Relaxed point defects in Fe2Pd (Fd-3m)

Each is one defect in a periodic cell, named by the atoms that it adds and removes. Nearby atoms may have rearranged, and its site needn't be the most stable one. Unless it was free, the lattice is the bulk crystal's, which may come from another functional.

One interstitial H atom (Fe32HPd16, net moment 95.1 μB), relaxed in r2SCAN with the lattice free:
49
Lattice="6.8068 0 -6.8068 -6.809 -6.8097 -0.0023 -0.0014 6.8089 -6.8082" pbc="T T T"
Fe 1.71 1.711 -13.605
Fe 5.105 5.106 -13.611
Fe 0 1.688 -11.92
Fe 3.417 5.106 -11.922
Pd -0.844 -0.859 -11.065
Pd 2.561 2.549 -11.066
Fe -1.699 1.688 -10.22
Fe 0.005 3.375 -10.216
Fe 1.702 5.066 -10.249
Fe 3.413 6.795 -10.212
Pd 0.858 0.846 -9.363
Pd 4.264 4.25 -9.363
H 1.38 6.126 -8.841
Fe 0.006 -1.708 -8.511
Fe -1.688 -0.004 -8.511
Fe -3.384 1.711 -8.511
Fe 3.411 1.697 -8.51
Fe 1.713 3.395 -8.508
Fe -0.028 5.066 -8.519
Pd -0.848 -4.259 -7.655
Pd 2.561 -0.858 -7.66
Pd -0.845 2.549 -7.66
Pd -4.179 -0.861 -7.593
Fe -3.39 -3.421 -6.804
Fe -1.684 -1.711 -6.802
Fe 0.01 -0.004 -6.809
Fe 1.711 1.697 -6.81
Fe -3.396 3.405 -6.81
Fe 0.009 6.795 -6.807
Pd 0.857 -2.561 -5.959
Pd 4.263 0.842 -5.958
Pd -2.538 0.855 -5.952
Pd 0.858 4.25 -5.957
Fe -1.691 -3.412 -5.105
Fe -3.388 -1.711 -5.098
Fe -5.097 -0.004 -5.102
Fe 1.71 -0.003 -5.11
Fe 0.005 1.705 -5.117
Fe -1.695 3.405 -5.109
Pd -4.241 -4.259 -4.262
Pd -0.847 -0.856 -4.262
Fe -6.803 -3.402 -3.411
Fe -5.097 -1.708 -3.408
Fe -3.395 -0.004 -3.404
Fe -1.703 1.705 -3.409
Pd -2.545 -2.561 -2.558
Pd 0.835 0.925 -2.579
Fe -5.097 -3.403 -1.704
Fe -1.696 -0.003 -1.704

One interstitial C atom (CFe64Pd32, net moment 190.5 μB), relaxed in r2SCAN with the lattice free:
97
Lattice="6.8224 -6.8086 -6.8086 6.7972 6.796 6.796 6.8098 -6.8311 6.8185" pbc="T T T"
Fe 6.796 -5.136 -5.136
Pd 7.663 -5.977 -2.571
Pd 4.264 -2.572 -2.572
Fe 10.219 -5.123 -1.725
Fe 8.516 -3.422 -1.73
Fe 6.81 -1.725 -1.723
Pd 12.687 -10.93 -0.891
Pd 9.366 -7.683 -0.867
Pd 5.96 -4.278 -0.868
Pd 2.59 -0.898 -0.859
Fe 11.821 -1.776 -0.082
Fe 11.904 -8.498 0.002
Fe 8.497 -5.146 -0.041
Fe 10.181 -3.462 0.003
Fe 5.105 -1.719 -0.018
Fe 6.808 -0.02 -0.019
Fe 13.618 -0.359 0.307
Pd 11.073 -5.98 0.836
Pd 7.66 -2.571 0.826
Pd 14.508 -2.668 0.881
Pd 11.026 0.82 0.859
Fe 11.918 -10.233 1.701
Fe 10.219 -8.547 1.699
Fe 8.535 -6.85 1.65
Fe 6.817 -5.13 1.673
Fe 13.623 -5.147 1.694
Fe 5.107 -3.425 1.674
Fe 11.922 -3.432 1.681
Fe 3.409 -1.733 1.695
Fe 10.207 -1.733 1.694
Fe 1.795 0.044 1.737
Fe 8.511 -0.02 1.68
Fe 6.806 1.684 1.686
Pd 12.776 -7.694 2.544
Pd 9.382 -4.268 2.513
Pd 5.956 -0.865 2.532
Pd 9.352 2.533 2.533
Pd 12.728 -0.933 2.617
Fe 13.628 -10.258 3.386
Fe 15.326 -8.549 3.392
Fe 10.232 -6.843 3.381
Fe 11.918 -5.138 3.384
Fe 13.618 -3.453 3.402
Fe 6.808 -3.395 3.356
Fe 8.508 -1.712 3.386
Fe 15.313 -1.733 3.381
Fe 3.435 -0.042 3.423
Fe 10.207 -0.027 3.392
Fe 5.099 1.691 3.383
Fe 11.908 1.675 3.384
Pd 7.752 -5.957 4.083
Pd 14.472 -5.998 4.246
Pd 4.234 -2.552 4.23
Pd 7.655 0.829 4.239
Pd 11.046 -2.604 4.258
Fe 11.924 -6.847 5.09
Fe 17.012 -5.154 5.092
Fe 10.223 -5.144 5.102
Fe 8.521 -3.414 5.087
Fe 15.317 -3.436 5.086
Fe 6.798 -1.712 5.091
Fe 13.612 -1.745 5.095
Fe 5.119 0.002 5.107
Fe 11.9 -0.034 5.097
Fe 10.206 1.675 5.083
Fe 8.505 3.373 5.082
Fe 6.82 5.097 5.097
Pd 16.168 -7.696 5.939
C 6.808 -5.904 5.865
Pd 12.764 -4.298 5.947
Pd 9.354 -0.882 5.947
Pd 5.953 2.532 5.938
Fe 8.421 -5.203 6.717
Fe 15.312 -5.142 6.796
Fe 10.183 -3.466 6.818
Fe 17.004 -3.432 6.792
Fe 11.892 -1.758 6.784
Fe 13.596 -0.05 6.791
Fe 6.817 -0.034 6.807
Fe 8.513 1.66 6.792
Fe 10.206 3.366 6.785
Pd 11.067 -5.991 7.645
Pd 14.459 -2.596 7.643
Pd 11.059 0.811 7.64
Pd 7.655 -2.581 7.652
Fe 11.909 -3.443 8.498
Fe 10.206 -1.741 8.498
Fe 8.521 -0.026 8.515
Pd 9.355 -4.296 9.346
Pd 12.758 -0.895 9.338
Pd 9.367 2.499 9.361
Fe 13.607 -3.437 10.207
Fe 15.317 -1.753 10.182
Fe 10.229 -0.06 10.223
Fe 11.892 1.67 10.171
Pd 11.058 -2.589 11.053
Fe 11.992 0.04 11.96

One interstitial F atom (FFe64Pd32, net moment 192.3 μB), relaxed in r2SCAN with the lattice free:
97
Lattice="-6.815 6.8145 6.7976 -6.827 -6.8433 6.8145 6.8435 6.8264 6.8141" pbc="T T T"
Fe 0.005 1.694 1.692
Pd 2.545 2.554 2.548
Fe -3.404 -0.001 3.404
Fe -1.697 1.698 3.395
Pd 4.204 4.225 4.224
Pd -2.545 -2.552 4.263
Fe -5.106 -3.394 5.103
Fe -1.692 -0.006 5.106
Fe -3.403 1.694 5.104
Fe -5.101 3.367 5.111
Fe 1.707 3.404 5.103
Pd -0.841 2.549 5.943
Pd -4.259 -0.861 5.961
Pd -3.865 5.913 6.18
Fe -5.117 -5.112 6.815
Fe -3.402 -3.419 6.813
Fe -1.702 -1.717 6.808
Fe -6.824 -0.023 6.81
Fe -5.111 1.685 6.811
Fe -3.386 3.375 6.818
Fe 3.423 3.411 6.804
Fe -1.607 5.085 6.847
Fe -6.831 6.778 6.815
Fe 5.059 5.167 6.873
Pd 0.879 4.272 7.646
Pd -5.974 -2.572 7.656
Pd -2.554 0.836 7.653
Pd -5.965 4.225 7.669
Fe -0.008 1.741 8.447
Fe -3.416 -1.723 8.506
Fe -5.115 -0.018 8.508
Fe -6.82 1.681 8.511
Fe -8.513 3.397 8.496
Fe -1.705 3.392 8.508
Fe 3.408 5.105 8.541
Fe -5.082 6.812 8.486
Fe 1.732 6.829 8.508
Fe -3.357 5.088 8.569
Pd -0.872 -0.868 9.348
Pd -7.669 -0.877 9.36
Pd -4.261 2.543 9.364
Pd -7.664 5.958 9.354
Pd -0.825 5.976 9.37
Pd 2.588 9.371 9.352
Fe 0.07 10.158 10.142
Fe -6.816 -3.444 10.202
Fe -5.12 -1.727 10.207
Fe -10.208 -0.019 10.199
Fe -3.413 -0.014 10.206
Fe -8.516 1.696 10.204
Fe -1.723 1.711 10.199
Fe -6.814 3.396 10.208
Fe -0.011 3.49 10.169
Fe -5.112 5.108 10.2
Fe 1.722 5.144 10.233
Fe -3.401 6.823 10.214
Fe -1.685 8.521 10.213
Pd 0.815 1.229 10.832
Pd -9.38 -2.594 11.044
Pd -5.959 0.838 11.056
Pd -2.548 4.255 11.073
Pd -5.958 7.658 11.052
Pd 0.875 7.663 11.067
Fe -6.818 -1.733 11.898
Fe -8.491 -0.009 11.913
Fe -1.731 -0.003 11.905
Fe -10.206 1.706 11.907
Fe -3.404 1.695 11.913
Fe -5.103 3.405 11.91
Fe -6.807 5.105 11.907
Fe 0.012 5.105 11.933
Fe -1.693 6.803 11.912
Fe -3.402 8.509 11.907
Fe -0.284 11.628 11.907
Pd -4.261 -0.871 12.764
Pd -0.847 2.543 12.786
Pd -7.649 2.552 12.754
Pd -4.253 5.954 12.762
Pd -0.871 9.301 12.793
Fe -6.78 -0.024 13.598
Fe -5.098 1.693 13.613
Fe -3.399 3.4 13.622
Fe -1.698 5.108 13.629
Fe -6.805 6.8 13.614
Fe -5.089 8.51 13.599
Pd -2.552 0.843 14.479
Pd -9.314 0.904 14.517
Pd -5.954 4.249 14.46
Pd -2.543 7.641 14.468
Fe -6.818 1.662 15.291
Fe -8.515 3.399 15.318
Fe -1.686 3.394 15.322
Fe -3.404 5.1 15.326
Fe -5.1 6.829 15.326
Pd -4.164 9.425 16.111
Fe -5.133 5.084 17.003
F -5.749 6.152 18.727

One interstitial B atom (BFe64Pd32, net moment 190.8 μB), relaxed in r2SCAN with the lattice free:
97
Lattice="6.8016 6.797 -6.7914 6.8072 6.8476 6.8477 6.8016 -6.7915 6.797" pbc="T T T"
Pd 5.96 5.957 -4.249
Fe 8.511 5.105 -3.406
Pd 4.258 4.247 -2.572
Pd 11.041 4.295 -2.528
Pd 7.657 7.668 -2.531
Fe 3.47 1.718 -1.683
Fe 8.494 3.423 -1.694
Fe 6.805 5.121 -1.727
Fe 10.191 8.505 -1.65
Pd 5.971 2.53 -0.871
Pd 12.765 2.611 -0.79
Pd 9.355 5.978 -0.829
Fe 5.076 5.049 -0.095
Fe 0.028 -0.012 0.019
Fe 1.721 1.71 0.021
Fe 8.494 1.707 0.022
Fe 10.22 3.407 0.006
Fe 11.916 5.125 0.025
Fe 6.804 6.801 0
Fe 10.205 10.223 0.042
Fe 11.937 11.902 0.029
Pd 4.258 0.83 0.846
Pd 7.718 4.189 0.788
Pd 11.041 0.873 0.893
Pd 11.063 7.675 0.883
Fe 5.076 3.306 1.648
Fe 1.725 0.006 1.709
Fe 8.511 -0.005 1.704
Fe 6.805 1.674 1.719
Fe 13.618 1.716 1.721
Fe 11.916 3.426 1.723
Fe 10.217 5.118 1.716
Fe 8.516 6.809 1.715
Fe 13.625 8.53 1.73
Fe 11.917 10.231 1.736
Pd 5.961 5.664 2.263
Pd 5.96 -0.848 2.555
Pd 2.558 2.554 2.568
Pd 9.355 2.572 2.577
Pd 12.772 5.98 2.579
Pd 9.377 9.398 2.576
Fe 6.829 -3.371 3.383
Fe 8.527 -1.682 3.402
Fe 3.411 0.011 3.414
Fe 10.212 0.023 3.407
Fe 5.1 1.711 3.432
Fe 11.916 1.737 3.423
Fe 6.804 3.401 3.399
Fe 13.63 3.441 3.414
Fe 8.516 5.116 3.408
Fe 15.358 5.149 3.444
Fe 10.216 6.838 3.437
Fe 11.928 8.529 3.427
Fe 13.621 10.242 3.433
Pd 7.657 0.87 4.267
Pd 4.253 4.244 4.279
Pd 11.063 4.285 4.274
Pd 14.475 7.672 4.271
Pd 7.859 7.787 4.385
Fe 6.734 5.261 5.007
Fe 8.522 -3.369 5.105
Fe 6.816 -1.674 5.106
Fe 5.114 0.027 5.127
Fe 11.901 0.042 5.106
Fe 10.191 1.752 5.103
Fe 15.314 3.429 5.132
Fe 8.465 3.47 5.147
Fe 13.625 5.131 5.129
Fe 11.928 6.828 5.128
Fe 16.889 8.55 5.149
Fe 18.625 6.975 5.332
Pd 9.359 -0.822 5.949
Pd 5.969 2.581 5.967
Pd 12.77 2.577 5.976
Pd 9.377 5.978 5.996
Pd 16.161 5.986 6.009
Fe 10.182 -3.392 6.795
Fe 6.828 0.019 6.831
Fe 8.512 1.736 6.819
Fe 10.205 3.444 6.822
Fe 11.917 5.137 6.83
Fe 13.621 6.834 6.841
Fe 15.267 1.756 6.866
Pd 11.055 0.889 7.639
Pd 7.675 -2.511 7.676
Pd 7.651 4.303 7.673
Pd 14.453 4.283 7.699
Fe 10.212 -1.705 8.482
Fe 8.556 0.048 8.54
Fe 11.937 3.43 8.501
Fe 10.231 5.137 8.545
Fe 17.033 5.155 8.533
Fe 13.536 1.617 8.657
Pd 9.359 2.613 9.377
Fe 10.359 0.015 10.202
B 12.9 0.257 10.444
Fe 11.824 1.936 10.365

One interstitial S atom (Fe64Pd32S, net moment 190.8 μB), relaxed in r2SCAN with the lattice free:
97
Lattice="6.8448 6.8029 -6.8299 6.8029 6.8448 6.8299 6.8197 -6.8198 6.788" pbc="T T T"
Fe 8.548 6.774 -5.107
Pd 6.05 6.009 -4.326
Pd 9.391 9.337 -4.258
Fe 8.581 5.088 -3.407
Pd 4.721 4.067 -2.902
Pd 11.109 4.233 -2.567
Pd 7.691 7.65 -2.551
Pd 11.085 11.055 -2.565
Fe 8.557 3.378 -1.698
Fe 6.862 5.084 -1.723
Fe 10.24 8.496 -1.711
Pd 12.764 2.481 -0.862
Pd 9.391 5.939 -0.859
Pd 6.009 2.502 -0.833
Fe 1.717 1.599 0.026
Fe 8.546 1.665 -0.003
Fe 10.242 3.377 -0.007
Fe 11.943 5.083 -0.022
Fe 6.814 6.774 0.025
Fe 13.591 6.839 0.019
Fe 8.514 8.49 -0.011
Fe 10.219 10.207 -0.009
Fe 11.933 11.922 -0.028
Fe 13.642 13.616 -0.001
Pd 11.075 0.807 0.834
Pd 7.676 4.243 0.842
Pd 11.076 7.639 0.829
Pd 4.266 0.826 0.854
Pd 14.461 4.221 0.877
Fe 12.007 10.173 1.583
Fe 8.547 -0.026 1.7
Fe 6.821 1.679 1.693
Fe 13.651 1.674 1.674
Fe 5.115 3.406 1.686
Fe 11.939 3.382 1.688
Fe 10.236 5.095 1.693
Fe 8.523 6.798 1.698
Fe 13.627 8.486 1.693
Fe 15.314 6.866 1.803
Pd 5.967 -0.875 2.532
Pd 9.384 2.535 2.544
Pd 9.362 9.319 2.509
Pd 5.949 5.934 2.552
Pd 12.781 5.934 2.557
Fe 8.483 -1.819 3.311
Fe 13.806 10.155 3.328
Fe 10.21 -0.083 3.446
Fe 3.418 -0.011 3.407
Fe 5.101 1.703 3.395
Fe 11.916 1.673 3.361
Fe 6.806 3.404 3.389
Fe 13.632 3.372 3.397
Fe 8.519 5.101 3.392
Fe 15.348 5.078 3.395
Fe 10.225 6.801 3.408
Fe 17.063 6.792 3.414
Fe 11.98 8.45 3.367
Pd 7.643 0.868 4.219
Pd 11.081 4.25 4.245
Pd 7.622 7.623 4.248
Pd 14.505 7.65 4.28
Fe 8.3 -3.661 5.087
S 9.832 -2.129 5.087
Fe 6.831 -1.699 5.121
Fe 5.112 -0.012 5.098
Fe 11.981 0.02 5.087
Fe 10.226 1.72 5.109
Fe 8.519 3.416 5.084
Fe 15.344 3.383 5.087
Fe 6.805 5.108 5.106
Fe 13.637 5.099 5.097
Fe 11.932 6.815 5.118
Fe 18.76 6.799 5.087
Fe 10.245 8.534 5.095
Fe 17.052 8.508 5.11
Pd 12.791 2.55 5.937
Pd 5.946 2.561 5.936
Pd 16.196 5.944 5.951
Pd 9.374 5.968 5.953
Pd 9.208 -0.42 6.287
Fe 11.878 -1.751 6.728
Fe 10.23 3.439 6.793
Fe 11.933 5.121 6.809
Fe 13.648 6.805 6.821
Fe 10.142 -3.478 6.863
Fe 8.451 1.862 6.888
Pd 14.478 4.25 7.644
Pd 11.15 0.909 7.712
Pd 7.67 4.299 7.66
Fe 10.215 -1.691 8.524
Fe 13.635 1.69 8.5
Fe 11.915 3.407 8.493
Fe 10.225 5.125 8.523
Fe 17.073 5.099 8.48
Pd 9.398 2.571 9.385
Fe 11.912 1.698 10.217
Fe 13.543 3.421 10.19

One interstitial O atom (Fe64OPd32, net moment 192.1 μB), relaxed in r2SCAN with the lattice free:
97
Lattice="-6.8192 6.8119 6.8387 -6.8387 -6.8119 6.8192 6.803 -6.7923 6.8029" pbc="T T T"
Pd -0.849 -0.847 2.546
Fe -3.412 -0.001 3.412
Pd -2.549 -2.542 4.243
Fe 3.353 -5.003 5.02
Fe -3.362 -5.077 5.114
Fe -5.087 -3.365 5.115
Fe 1.675 -3.363 5.11
Fe -0.012 -1.678 5.069
Fe -1.718 0.021 5.112
Fe -3.429 1.727 5.098
Pd -0.851 -4.263 5.941
Pd -4.266 -0.84 5.959
Fe -6.827 -6.799 6.829
Fe -5.106 -5.091 6.829
Fe 1.703 -5.107 6.789
Fe -3.418 -3.402 6.809
Fe -1.723 -1.727 6.754
Fe -5.114 1.709 6.813
Pd 0.897 -2.586 7.606
Pd -2.567 -5.964 7.657
Pd 4.203 -5.907 7.734
Pd -5.973 -2.544 7.67
Pd -2.567 0.867 7.66
Pd -5.959 4.256 7.675
Fe -5.127 -6.809 8.507
Fe 1.683 -6.798 8.512
Fe -6.831 -5.102 8.524
Fe 0 -5.103 8.501
Fe -8.535 -3.4 8.529
Fe -1.723 -3.44 8.478
Fe -3.437 -1.713 8.498
Fe -5.116 0.004 8.519
Fe -6.811 1.703 8.52
Fe -8.538 3.37 8.556
Pd -0.866 -1.02 9.073
Pd -0.867 -7.652 9.359
Pd -4.279 -4.26 9.365
Pd 2.536 -4.231 9.378
Pd -7.676 -0.85 9.375
Pd -4.264 2.564 9.37
Fe -5.128 -8.507 10.203
Fe 1.694 -8.493 10.195
Fe -3.42 -6.805 10.21
Fe -8.541 -5.099 10.234
Fe -1.716 -5.1 10.21
Fe -6.832 -3.402 10.223
Fe -0.009 -3.396 10.202
Fe -5.133 -1.702 10.222
Fe -10.21 0.006 10.222
Fe -3.438 -0.006 10.218
Fe -8.496 1.686 10.242
Fe -6.813 3.41 10.224
O -0.75 0.013 10.964
Pd -2.563 -9.352 11.052
Pd -5.984 -5.954 11.067
Pd 0.835 -5.945 11.062
Pd -2.614 -2.592 11.069
Pd -9.385 -2.549 11.084
Pd -5.973 0.854 11.08
Fe -0.067 -1.612 11.838
Fe -0.015 -8.496 11.91
Fe -1.718 -6.798 11.912
Fe -3.424 -5.102 11.917
Fe -5.137 -3.404 11.926
Fe 1.668 -3.362 11.934
Fe -6.842 -1.706 11.932
Fe -8.54 -0.014 11.948
Fe -2.054 0.013 12.268
Pd -0.875 -11.005 12.808
Pd -4.27 -7.648 12.755
Pd -7.692 -4.256 12.777
Pd -0.857 -4.244 12.758
Pd -11.088 -0.86 12.797
Pd -4.358 -0.878 12.83
Fe -3.427 -10.203 13.622
Fe -1.722 -8.495 13.618
Fe -6.83 -6.81 13.602
Fe -0.015 -6.792 13.614
Fe -5.122 -5.1 13.613
Fe -10.244 -3.402 13.635
Fe -3.427 -3.394 13.622
Fe -6.84 0.008 13.643
Fe -1.645 -1.781 13.68
Fe -8.526 -1.719 13.659
Pd -2.56 -5.948 14.464
Pd -6.003 -2.554 14.497
Fe -3.419 -8.497 15.316
Fe -5.108 -6.798 15.302
Fe -6.823 -5.085 15.303
Fe -10.241 -1.702 15.345
Fe -3.413 -1.678 15.33
Fe -8.558 -3.422 15.365
Pd -4.231 -4.199 16.136
Fe -5.108 -8.512 17.017
Fe -6.827 -3.389 17.042
Fe -8.462 -5.173 17.1
Pd -5.698 -5.765 17.899

One interstitial P atom (Fe64PPd32, net moment 191.3 μB), relaxed in r2SCAN with the lattice free:
97
Lattice="-6.815 6.8314 6.8377 -6.8315 -6.8292 6.819 6.8213 -6.8128 6.8252" pbc="T T T"
Pd -0.815 -0.854 2.569
Fe 0.017 -3.416 3.421
Fe -3.385 0 3.419
Pd -2.469 -2.536 4.254
Fe 3.44 -5.116 5.137
Fe 1.723 -3.419 5.117
Fe 0.054 -1.69 5.143
Fe -1.653 0.005 5.137
Fe -3.371 1.703 5.147
P -4.637 -2.919 5.352
Pd -0.825 -4.266 5.971
Pd -4.195 -0.751 6.053
Fe -5.204 -5.027 6.732
Fe 0.006 -6.809 6.813
Fe 1.727 -5.135 6.828
Fe -6.803 -0.028 6.838
Fe -3.479 3.483 6.762
Fe -3.304 -3.479 6.943
Fe 3.38 -3.399 6.87
Fe -1.653 -1.72 6.852
Fe -5.097 1.702 6.864
Pd 4.244 -6.021 7.736
Pd -2.575 -5.938 7.654
Pd 0.882 -2.569 7.685
Pd -2.535 0.799 7.696
Pd -5.951 4.261 7.708
Pd -5.955 -2.548 7.758
Fe -5.065 -6.798 8.481
Fe -6.814 -5.136 8.541
Fe 0.029 -5.091 8.527
Fe -8.494 3.405 8.542
Fe -3.371 -8.539 8.561
Fe 1.707 -6.842 8.551
Fe -8.54 -3.412 8.591
Fe -1.649 -3.387 8.586
Fe -3.382 -1.714 8.581
Fe -5.099 0.006 8.576
Fe -6.809 1.693 8.555
Pd -0.914 -7.397 9.362
Pd -4.254 -4.268 9.412
Pd 2.584 -4.294 9.401
Pd -7.663 -0.85 9.415
Pd -0.857 -0.893 9.377
Pd -4.266 2.543 9.425
Fe -0.264 -9.687 9.691
Fe -5.113 -8.522 10.216
Fe -3.42 -6.804 10.248
Fe -6.794 -3.41 10.247
Fe 1.787 -1.833 10.208
Fe -3.345 0.044 10.245
Fe 1.765 -8.555 10.257
Fe -8.501 -5.127 10.26
Fe -1.714 -5.077 10.274
Fe 0.025 -3.437 10.263
Fe -5.079 -1.678 10.285
Fe -10.2 -0.035 10.25
Fe -8.516 1.698 10.269
Pd -2.575 -9.376 11.099
Pd -5.948 -5.975 11.095
Pd 0.883 -5.984 11.124
Pd -9.353 -2.572 11.111
Pd -2.536 -2.562 11.12
Pd -5.96 0.856 11.116
Fe 0.664 -10.966 11.264
Fe -1.668 -6.848 11.942
Fe 1.696 -3.467 11.94
Fe -5.087 -3.422 11.935
Fe -6.824 -1.691 11.947
Fe -10.326 1.769 11.877
Fe 0.021 -8.634 11.965
Fe -3.39 -5.143 11.979
Fe 0.006 -1.782 11.991
Fe -8.567 0.02 12.008
Fe -1.67 -0.012 11.966
Pd -4.252 -7.677 12.806
Pd -7.646 -4.284 12.802
Pd -0.834 -4.286 12.826
Pd -11.044 -0.885 12.846
Pd -4.219 -0.821 12.786
Pd -1.044 -11.117 13.003
Fe -3.366 -3.41 13.641
Fe -1.697 -8.539 13.657
Fe -6.811 -6.804 13.69
Fe -5.097 -5.117 13.669
Fe -8.479 -1.728 13.704
Fe -1.684 -1.691 13.688
Fe -13.616 -0.018 13.663
Pd -5.864 -2.518 14.378
Pd -2.527 -5.986 14.51
Fe -8.727 -3.651 15.213
Fe -3.372 -8.516 15.352
Fe -5.089 -6.864 15.351
Fe -6.737 -5.086 15.441
Fe -3.395 -1.705 15.366
Pd -4.209 -4.263 16.137
Fe -8.397 -5.05 17.179
Pd -5.903 -6.438 17.859

One interstitial N atom (Fe64NPd32, net moment 190.8 μB), relaxed in r2SCAN with the lattice free:
97
Lattice="-6.8149 6.8083 6.8335 -6.8335 -6.8083 6.8149 6.7977 -6.7896 6.7977" pbc="T T T"
Pd -0.848 -0.847 2.539
Pd -2.55 -2.544 4.239
Fe 3.367 -4.998 5.021
Fe -3.369 -5.082 5.107
Fe -5.092 -3.378 5.106
Fe 1.674 -3.364 5.106
Fe -0.014 -1.681 5.068
Fe -1.717 0.019 5.106
Fe -3.426 1.726 5.092
Pd -0.85 -4.257 5.939
Pd -4.263 -0.841 5.952
Fe -5.101 -5.094 6.817
Fe 1.702 -5.103 6.783
Fe -3.413 -3.401 6.802
Fe -1.718 -1.72 6.758
Fe -5.109 1.708 6.808
Pd 0.874 -2.57 7.612
Pd -2.564 0.862 7.646
Pd -2.563 -5.96 7.652
Pd 4.198 -5.907 7.721
Pd -5.966 -2.544 7.664
Pd -5.957 4.257 7.662
Fe -5.125 -6.807 8.497
Fe 1.681 -6.795 8.505
Fe -6.824 -5.101 8.516
Fe -0.002 -5.098 8.492
Fe -8.527 -3.401 8.521
Fe -1.717 -3.423 8.481
Fe -3.428 -1.708 8.49
Fe -5.108 0.006 8.514
Fe -6.804 1.704 8.514
Fe -8.532 3.371 8.548
Pd -0.848 -0.967 9.146
Pd -0.865 -7.651 9.352
Pd -4.275 -4.258 9.355
Pd 2.531 -4.225 9.366
Pd -7.669 -0.848 9.37
Pd -4.254 2.558 9.365
Fe -5.125 -8.505 10.193
Fe 1.695 -8.493 10.189
Fe -3.422 -6.802 10.202
Fe 3.388 -6.79 10.204
Fe -8.533 -5.097 10.224
Fe -1.715 -5.103 10.198
Fe -6.825 -3.401 10.214
Fe -0.012 -3.398 10.204
Fe -5.127 -1.7 10.213
Fe -10.207 0.008 10.219
Fe -3.417 -0.009 10.22
Fe -8.494 1.688 10.236
Fe -6.808 3.408 10.215
Pd -2.562 -9.346 11.042
N -0.765 0.013 10.971
Pd -5.981 -5.953 11.058
Pd 0.835 -5.94 11.052
Pd -2.61 -2.593 11.063
Pd -9.377 -2.548 11.074
Pd -5.965 0.854 11.07
Fe -0.066 -1.577 11.8
Fe -0.011 -8.488 11.901
Fe -1.718 -6.795 11.905
Fe -3.42 -5.097 11.906
Fe -5.132 -3.4 11.916
Fe 1.662 -3.355 11.93
Fe -6.835 -1.704 11.922
Fe -8.532 -0.012 11.939
Fe -2.035 0.013 12.241
Pd -4.27 -7.648 12.748
Pd -0.855 -4.245 12.749
Pd -0.876 -10.998 12.796
Pd -7.685 -4.253 12.766
Pd -11.072 -0.855 12.786
Pd -4.35 -0.875 12.822
Fe -0.033 -13.582 13.604
Fe -3.432 -10.194 13.617
Fe -1.719 -8.494 13.606
Fe -6.83 -6.809 13.596
Fe -0.015 -6.789 13.609
Fe -5.12 -5.101 13.596
Fe -10.236 -3.401 13.625
Fe -3.43 -3.397 13.619
Fe -8.518 -1.719 13.649
Fe -6.832 0.007 13.633
Fe -1.649 -1.784 13.653
Pd -2.561 -5.943 14.457
Pd -5.994 -2.557 14.489
Fe -3.41 -8.49 15.306
Fe -5.101 -6.795 15.288
Fe -6.817 -5.078 15.29
Fe -10.234 -1.701 15.332
Fe -3.412 -1.68 15.318
Fe -8.558 -3.428 15.359
Pd -4.241 -4.213 16.146
Fe -5.103 -8.513 17.004
Fe -6.832 -3.385 17.032
Fe -8.428 -5.206 17.086
Pd -5.775 -5.816 17.869
